Relaxed structures from a DFT study of the Si-terminated fluorite CoSi2(111) / C11b WSi2(110) junction

They can include metastable forms and reference structures, such as a clean host or a free molecule. Learned potentials proposed many of the starting structures, and made any amorphous part.

The stack (16 Co, 62 Si and 15 W atoms), relaxed in r2SCAN under constraints:
93
Lattice="7.6842 0 0 -3.8657 6.641 0 0 0 35" pbc="T T F"
Si 1.933 1.098 6.5
Si 5.775 1.098 6.5
Si 0 4.418 6.5
Si 3.842 4.418 6.5
Co -1.919 3.313 7.224
Co 1.923 3.313 7.224
Co -3.852 6.633 7.224
Co -0.01 6.633 7.224
Si 0.003 2.207 7.947
Si 3.845 2.207 7.947
Si -1.93 5.528 7.947
Si 1.913 5.528 7.947
Si -1.921 3.313 9.524
Si 1.922 3.313 9.524
Si -3.853 6.634 9.524
Si -0.011 6.634 9.524
Co 0.002 2.208 10.248
Co 3.844 2.208 10.248
Co -1.931 5.528 10.248
Co 1.911 5.528 10.248
Si 1.925 1.102 10.971
Si 5.767 1.102 10.971
Si -0.008 4.423 10.971
Si 3.834 4.423 10.971
Si -1.941 5.522 12.548
Si -0.01 2.215 12.553
Si 3.832 2.218 12.553
Si 1.899 5.539 12.558
Co 1.916 1.087 13.263
Co 5.755 1.126 13.276
Co -0.03 4.424 13.282
Co 3.837 4.43 13.282
Si 7.671 0.002 13.997
Si 1.91 3.321 13.968
Si -0.014 6.637 14.003
Si 5.749 3.317 14.06
Si 1.916 1.08 15.491
Si 5.75 1.137 15.544
Si -0.031 4.416 15.542
Si 3.847 4.422 15.542
Co 1.924 3.336 16.245
Co 3.858 0.023 16.349
Co 7.649 0.051 16.337
Co 5.75 3.3 16.481
Si -1.96 5.537 16.834
Si 1.903 5.505 16.789
Si 0.13 2.232 16.873
Si 3.706 2.198 16.879
Si 0.597 0.18 18.716
Si 3.154 0.174 18.707
W 5.712 0.133 18.973
Si -0.768 2.442 19.042
W 1.853 2.428 19.023
Si 4.478 2.427 19.078
W -1.989 4.604 19.14
Si 0.551 4.595 19.068
Si 3.154 4.592 19.05
Si 1.223 1.277 21.221
Si 1.214 5.721 21.249
W 3.784 1.283 21.293
Si 6.351 1.261 21.285
W -0.068 3.487 21.327
Si 2.483 3.492 21.275
Si 5.049 3.501 21.334
Si -1.35 5.73 21.273
W 3.765 5.714 21.316
Si 0.589 0.176 23.565
Si 3.147 0.182 23.567
W 5.707 0.179 23.585
Si -0.699 2.391 23.577
W 1.859 2.388 23.58
Si 4.414 2.382 23.563
W -1.989 4.608 23.59
Si 0.569 4.603 23.571
Si 3.133 4.611 23.558
Si 1.226 1.29 25.855
W 3.784 1.284 25.855
Si 6.342 1.278 25.855
W -0.066 3.498 25.855
Si 2.492 3.492 25.855
Si 5.06 3.504 25.855
Si -1.358 5.706 25.855
Si 1.21 5.718 25.855
W 3.768 5.712 25.855
Si 0.582 0.171 28.141
Si 3.151 0.184 28.141
W 5.709 0.178 28.141
Si -0.699 2.397 28.141
W 1.859 2.391 28.141
Si 4.417 2.385 28.141
W -1.991 4.605 28.141
Si 0.567 4.599 28.141
Si 3.135 4.611 28.141

The stack (16 Co, 62 Si and 15 W atoms), relaxed in r2SCAN under constraints:
93
Lattice="7.6842 0 0 -3.8657 6.641 0 0 0 35" pbc="T T F"
Si 1.933 1.098 6.5
Si 5.775 1.098 6.5
Si 0 4.418 6.5
Si 3.842 4.418 6.5
Co -1.919 3.313 7.224
Co 1.923 3.313 7.224
Co -3.852 6.633 7.224
Co -0.01 6.633 7.224
Si 0.003 2.207 7.947
Si 3.845 2.207 7.947
Si -1.93 5.528 7.947
Si 1.913 5.528 7.947
Si -1.921 3.313 9.524
Si 1.922 3.313 9.524
Si -3.853 6.634 9.524
Si -0.011 6.634 9.524
Co 0.002 2.208 10.248
Co 3.844 2.208 10.248
Co -1.931 5.528 10.248
Co 1.911 5.528 10.248
Si 1.925 1.102 10.971
Si 5.767 1.102 10.971
Si -0.008 4.423 10.971
Si 3.834 4.423 10.971
Si 3.849 2.213 12.548
Si -0.006 2.208 12.553
Si -1.942 5.527 12.553
Si 1.9 5.528 12.558
Co 1.938 1.111 13.263
Co 5.759 1.113 13.281
Co -0.029 4.415 13.275
Co 3.833 4.41 13.281
Si 1.904 3.324 13.998
Si -3.862 6.634 13.969
Si -0.011 6.628 14.002
Si -1.926 3.318 14.058
Si 1.944 1.115 15.492
Si 5.766 1.119 15.541
Si -0.041 4.413 15.542
Si 3.846 4.406 15.541
Co 3.817 6.616 16.246
Co 1.853 3.319 16.338
Co -0.03 6.609 16.348
Co -1.911 3.326 16.474
Si 3.829 2.222 16.833
Si 1.933 5.541 16.788
Si 0.048 2.081 16.873
Si -1.986 5.645 16.878
Si 3.359 0.5 18.705
Si 2.068 2.708 18.711
W 0.756 0.491 19.024
Si -0.571 2.749 19.049
W 0.816 4.95 18.974
Si 5.914 0.525 19.066
W 4.629 2.716 19.138
Si -1.786 4.863 19.076
Si 3.36 4.918 19.056
Si 1.436 1.614 21.223
Si 1.409 6.028 21.249
Si 3.977 1.597 21.273
W 6.56 1.617 21.328
Si 0.163 3.831 21.287
W 2.698 3.826 21.318
Si 5.256 3.83 21.335
W -1.147 6.039 21.293
Si 3.974 6.051 21.277
W 0.796 0.505 23.581
Si 3.351 0.502 23.568
Si 5.916 0.506 23.573
Si -0.494 2.715 23.578
Si 2.068 2.716 23.568
W 4.626 2.714 23.591
Si -1.78 4.941 23.564
W 0.775 4.933 23.586
Si 3.334 4.927 23.559
Si 1.426 1.605 25.857
Si 3.995 1.617 25.857
W 6.553 1.611 25.857
Si 0.145 3.831 25.857
W 2.703 3.824 25.857
Si 5.261 3.818 25.857
W -1.147 6.038 25.857
Si 1.411 6.032 25.857
Si 3.979 6.044 25.857
W 0.793 0.504 28.143
Si 3.351 0.498 28.143
Si 5.92 0.51 28.143
Si -0.499 2.712 28.143
Si 2.07 2.724 28.143
W 4.628 2.718 28.143
Si -1.78 4.937 28.143
W 0.778 4.931 28.143
Si 3.336 4.925 28.143

The stack (16 Co, 62 Si and 15 W atoms), relaxed in r2SCAN under constraints:
93
Lattice="7.6842 0 0 -3.8657 6.641 0 0 0 35" pbc="T T F"
Si 1.933 1.098 6.5
Si 5.775 1.098 6.5
Si 0 4.418 6.5
Si 3.842 4.418 6.5
Co -1.919 3.313 7.224
Co 1.923 3.313 7.224
Co -3.852 6.633 7.224
Co -0.01 6.633 7.224
Si 0.003 2.207 7.947
Si 3.845 2.207 7.947
Si -1.93 5.528 7.947
Si 1.913 5.528 7.947
Si -1.921 3.313 9.524
Si 1.922 3.313 9.524
Si -3.853 6.634 9.524
Si -0.011 6.634 9.524
Co 0.002 2.208 10.248
Co 3.844 2.208 10.248
Co -1.931 5.528 10.248
Co 1.911 5.528 10.248
Si 1.925 1.102 10.971
Si 5.767 1.102 10.971
Si -0.008 4.423 10.971
Si 3.834 4.423 10.971
Si -0.02 2.212 12.539
Si 3.816 2.221 12.526
Si 1.894 5.54 12.539
Si -1.943 5.532 12.559
Co 5.726 1.123 13.246
Co 1.916 1.143 13.31
Co 0.012 4.408 13.293
Co 3.792 4.405 13.31
Si 7.672 0.003 13.935
Si -1.932 3.335 13.992
Si 1.896 3.324 14.033
Si -0.039 6.627 13.991
Si 5.716 1.126 15.452
Si 1.914 1.148 15.574
Si -0.003 4.415 15.561
Si 3.784 4.401 15.575
Co -3.853 6.628 16.176
Co -1.901 3.321 16.33
Co -0.013 6.604 16.328
Si -1.99 5.557 16.819
Si -0.143 2.047 16.898
Si 3.829 2.21 16.873
Co 1.748 3.406 16.894
Si 1.972 5.725 16.898
Si 4.509 0.364 18.759
Si 5.765 2.549 18.758
W -0.644 4.78 18.903
W 7.11 0.322 19.011
Si 0.771 2.526 19.028
Si 2.015 4.691 19.027
Si 1.973 0.343 19.126
Si 4.507 4.751 19.127
W 3.259 2.536 19.227
Si -1.244 3.648 21.245
Si 0.032 5.867 21.245
Si 0.03 1.435 21.285
W 5.188 1.426 21.317
W 1.296 3.664 21.306
W -2.53 5.864 21.334
Si 2.585 5.879 21.284
Si 2.617 1.426 21.355
Si 3.894 3.648 21.355
Si 1.966 0.327 23.607
Si 4.535 0.335 23.566
W 7.097 0.328 23.599
W 3.235 2.548 23.604
Si 5.802 2.539 23.566
Si 0.675 2.55 23.585
W -0.612 4.76 23.584
Si 1.945 4.76 23.585
Si 4.517 4.763 23.607
Si 0.037 1.433 25.872
Si 2.605 1.445 25.872
W 5.163 1.439 25.872
Si 3.871 3.647 25.872
Si -1.245 3.659 25.872
W 1.313 3.653 25.872
W -2.537 5.866 25.872
Si 0.021 5.86 25.872
Si 2.59 5.872 25.872
Si 1.962 0.326 28.158
Si 4.53 0.338 28.158
W 7.088 0.332 28.158
W 3.238 2.546 28.158
Si 5.796 2.54 28.158
Si 0.68 2.552 28.158
W -0.612 4.76 28.158
Si 1.946 4.753 28.158
Si 4.515 4.766 28.158

The stack (15 Co, 60 Si and 15 W atoms), relaxed in r2SCAN under constraints:
90
Lattice="7.6842 0 0 -3.8657 6.641 0 0 0 35" pbc="T T F"
Si 1.933 1.098 6.5
Si 5.775 1.098 6.5
Si 0 4.418 6.5
Si 3.842 4.418 6.5
Co -1.919 3.313 7.224
Co 1.923 3.313 7.224
Co -3.852 6.633 7.224
Co -0.01 6.633 7.224
Si 0.003 2.207 7.947
Si 3.845 2.207 7.947
Si -1.93 5.528 7.947
Si 1.913 5.528 7.947
Si -1.921 3.313 9.524
Si 1.922 3.313 9.524
Si -3.853 6.634 9.524
Si -0.011 6.634 9.524
Co 0.002 2.208 10.248
Co 3.844 2.208 10.248
Co -1.931 5.528 10.248
Co 1.911 5.528 10.248
Si 1.925 1.102 10.971
Si 5.767 1.102 10.971
Si -0.008 4.423 10.971
Si 3.834 4.423 10.971
Si 0.001 2.202 12.54
Si 3.79 2.238 12.527
Si 1.914 5.529 12.54
Si -1.935 5.529 12.557
Co 5.699 1.139 13.199
Co 1.915 1.087 13.325
Co 0.006 4.412 13.287
Co 3.84 4.437 13.326
Si 7.612 0.04 13.986
Si 1.907 3.319 14.032
Si -1.887 3.352 13.977
Si -0.03 6.582 13.976
Si 5.514 1.245 15.367
Si 2.346 1.236 15.574
Si 3.928 3.987 15.575
Si 0.004 4.412 15.604
Si 0.065 1.533 16.395
Co -1.774 3.167 16.384
Co 1.905 3.319 16.415
Si 2.522 5.808 16.395
Co 0.187 6.576 16.384
Si -2.565 4.467 18.126
Si -1.335 6.606 18.125
W 3.859 2.196 18.311
W 0.048 4.388 18.299
Si -1.262 2.199 18.405
Si 1.357 2.173 18.414
Si 2.62 4.37 18.414
Si 1.28 6.621 18.405
W -3.837 6.621 18.454
Si 3.247 1.074 20.547
Si 4.52 3.288 20.547
W 5.801 1.079 20.649
Si -0.618 3.316 20.589
W 1.945 3.296 20.638
W -1.903 5.508 20.627
Si 0.638 5.501 20.589
Si 0.678 1.08 20.65
Si 3.223 5.506 20.65
Si -1.255 2.188 22.901
Si 1.315 2.189 22.907
W 3.869 2.188 22.9
Si -2.537 4.402 22.877
W 0.026 4.398 22.91
Si 2.584 4.395 22.908
W -3.829 6.615 22.914
Si -1.267 6.611 22.877
Si 1.291 6.617 22.901
Si 0.67 1.073 25.181
Si 3.238 1.085 25.181
W 5.796 1.079 25.181
Si -0.612 3.299 25.181
W 1.946 3.293 25.181
Si 4.504 3.287 25.181
W -1.904 5.506 25.181
Si 0.654 5.5 25.181
Si 3.223 5.512 25.181
Si -1.255 2.18 27.467
Si 1.313 2.192 27.467
W 3.871 2.186 27.467
Si -2.537 4.405 27.467
W 0.021 4.399 27.467
Si 2.579 4.393 27.467
W -3.829 6.613 27.467
Si -1.271 6.607 27.467
Si 1.298 6.619 27.467

One of the parted halves (16 Co and 32 Si atoms), relaxed in r2SCAN with the first 24 atoms held:
48
Lattice="7.6842 0 0 -3.8657 6.641 0 0 0 35" pbc="T T F"
Si 1.933 1.098 6.5
Si 5.775 1.098 6.5
Si 0 4.418 6.5
Si 3.842 4.418 6.5
Co -1.919 3.313 7.224
Co 1.923 3.313 7.224
Co -3.852 6.633 7.224
Co -0.01 6.633 7.224
Si 0.003 2.207 7.947
Si 3.845 2.207 7.947
Si -1.93 5.528 7.947
Si 1.913 5.528 7.947
Si -1.921 3.313 9.524
Si 1.922 3.313 9.524
Si -3.853 6.634 9.524
Si -0.011 6.634 9.524
Co 0.002 2.208 10.248
Co 3.844 2.208 10.248
Co -1.931 5.528 10.248
Co 1.911 5.528 10.248
Si 1.925 1.102 10.971
Si 5.767 1.102 10.971
Si -0.008 4.423 10.971
Si 3.834 4.423 10.971
Si -0.009 2.215 12.565
Si 3.834 2.215 12.565
Si -1.941 5.536 12.565
Si 1.9 5.535 12.565
Co 1.915 1.11 13.261
Co 5.757 1.108 13.261
Co -0.019 4.429 13.261
Co 3.824 4.429 13.261
Si -0.001 0.001 13.987
Si 3.84 0.001 13.988
Si 1.908 3.322 13.987
Si 5.75 3.321 13.987
Si 1.918 1.107 15.566
Si 5.759 1.107 15.566
Si -0.015 4.428 15.566
Si 3.827 4.428 15.566
Co 0 0.001 16.259
Co 3.842 0.001 16.259
Co -1.933 3.321 16.259
Co 1.909 3.321 16.259
Si -0.01 2.215 16.852
Si 3.832 2.216 16.853
Si -1.943 5.536 16.853
Si 1.9 5.536 16.853

One of the parted halves (30 Si and 15 W atoms), relaxed in r2SCAN with the first 18 atoms held:
45
Lattice="7.6842 0 0 -3.8657 6.641 0 0 0 35" pbc="T T F"
Si 1.226 1.29 25.855
W 3.784 1.284 25.855
Si 6.342 1.278 25.855
W -0.066 3.498 25.855
Si 2.492 3.492 25.855
Si 5.06 3.504 25.855
Si -1.358 5.706 25.855
Si 1.21 5.718 25.855
W 3.768 5.712 25.855
Si 0.582 0.171 28.141
Si 3.151 0.184 28.141
W 5.709 0.178 28.141
Si -0.699 2.397 28.141
W 1.859 2.391 28.141
Si 4.417 2.385 28.141
W -1.991 4.605 28.141
Si 0.567 4.599 28.141
Si 3.135 4.611 28.141
Si 0.572 0.157 18.955
Si 3.157 0.2 18.955
Si -0.692 2.414 18.956
Si 4.406 2.371 18.955
Si 0.556 4.585 18.955
Si 3.141 4.627 18.956
W 5.706 0.178 19.115
W 1.856 2.392 19.115
W -1.994 4.605 19.115
Si 1.222 1.289 21.264
W 3.781 1.285 21.317
Si 6.34 1.28 21.264
W -0.069 3.499 21.317
Si 2.49 3.494 21.264
Si 5.056 3.503 21.264
Si -1.36 5.708 21.264
Si 1.206 5.716 21.264
W 3.765 5.712 21.316
Si 0.585 0.179 23.567
Si 3.146 0.177 23.566
W 5.707 0.178 23.584
Si -0.704 2.391 23.566
W 1.858 2.391 23.583
Si 4.42 2.393 23.567
W -1.992 4.605 23.584
Si 0.57 4.606 23.567
Si 3.13 4.604 23.566
